Relaxed crystal structures

Mn3NiSb2 (P4/nmm), relaxed in r2SCAN:
{"group": "P4/nmm", "origin": 2, "cell": {"a": 4.124, "c": 12.615}, "sites": [["Mn", "2a", 0.75, 0.25, 0], ["Ni", "2b", 0.75, 0.25, 0.5], ["Mn", "2c", 0.25, 0.25, 0.1557], ["Mn", "2c", 0.25, 0.25, 0.6289], ["Sb", "2c", 0.25, 0.25, 0.3745], ["Sb", "2c", 0.25, 0.25, 0.8519]]}

Mn3CoAs2 (P4/nmm), relaxed in r2SCAN:
{"group": "P4/nmm", "origin": 2, "cell": {"a": 3.829, "c": 12.055}, "sites": [["Mn", "2a", 0.75, 0.25, 0], ["Co", "2b", 0.75, 0.25, 0.5], ["Mn", "2c", 0.25, 0.25, 0.1748], ["Mn", "2c", 0.25, 0.25, 0.6475], ["As", "2c", 0.25, 0.25, 0.3832], ["As", "2c", 0.25, 0.25, 0.8578]]}

MgMn3As2 (P4/nmm), relaxed in r2SCAN:
{"group": "P4/nmm", "origin": 2, "cell": {"a": 3.94, "c": 12.82}, "sites": [["Mn", "2a", 0.75, 0.25, 0], ["Mn", "2b", 0.75, 0.25, 0.5], ["Mn", "2c", 0.25, 0.25, 0.1615], ["Mg", "2c", 0.25, 0.25, 0.6693], ["As", "2c", 0.25, 0.25, 0.3644], ["As", "2c", 0.25, 0.25, 0.872]]}

Mg2Mn4As3 (P4/nmm), relaxed in r2SCAN:
{"group": "P4/nmm", "origin": 2, "cell": {"a": 3.97, "c": 19.345}, "sites": [["Mn", "2a", 0.75, 0.25, 0], ["Mn", "4f", 0.75, 0.25, 0.3293], ["Mn", "2c", 0.25, 0.25, 0.1062], ["Mg", "2c", 0.25, 0.25, 0.443], ["Mg", "2c", 0.25, 0.25, 0.782], ["As", "2c", 0.25, 0.25, 0.2404], ["As", "2c", 0.25, 0.25, 0.5817], ["As", "2c", 0.25, 0.25, 0.916]]}

MgMn3Sb2 (P4/nmm), relaxed in r2SCAN:
{"group": "P4/nmm", "origin": 2, "cell": {"a": 4.252, "c": 13.211}, "sites": [["Mn", "2a", 0.75, 0.25, 0], ["Mn", "2b", 0.75, 0.25, 0.5], ["Mn", "2c", 0.25, 0.25, 0.1458], ["Mg", "2c", 0.25, 0.25, 0.6542], ["Sb", "2c", 0.25, 0.25, 0.3621], ["Sb", "2c", 0.25, 0.25, 0.8675]]}

MgMn3As2 (P4/nmm), relaxed in r2SCAN:
{"group": "P4/nmm", "origin": 2, "cell": {"a": 3.934, "c": 12.844}, "sites": [["Mn", "4f", 0.75, 0.25, 0.2434], ["Mn", "2c", 0.25, 0.25, 0.9158], ["Mg", "2c", 0.25, 0.25, 0.4138], ["As", "2c", 0.25, 0.25, 0.1128], ["As", "2c", 0.25, 0.25, 0.6229]]}

MgMn3As2 (P-62m), relaxed in r2SCAN:
{"group": "P-62m", "cell": {"a": 6.596, "c": 7.799}, "sites": [["Mn", "6i", 0.2527, 0, 0.2471], ["Mn", "3f", 0.5965, 0, 0], ["Mg", "3g", 0.5888, 0, 0.5], ["As", "4h", "1/3", "2/3", 0.241], ["As", "1a", 0, 0, 0], ["As", "1b", 0, 0, 0.5]]}

MgMn3As2 (P-4m2), relaxed in r2SCAN:
{"group": "P-4m2", "cell": {"a": 3.886, "c": 6.703}, "sites": [["Mn", "1a", 0, 0, 0], ["Mg", "1b", 0.5, 0.5, 0], ["Mn", "2g", 0, 0.5, 0.3508], ["As", "2g", 0, 0.5, 0.7252]]}
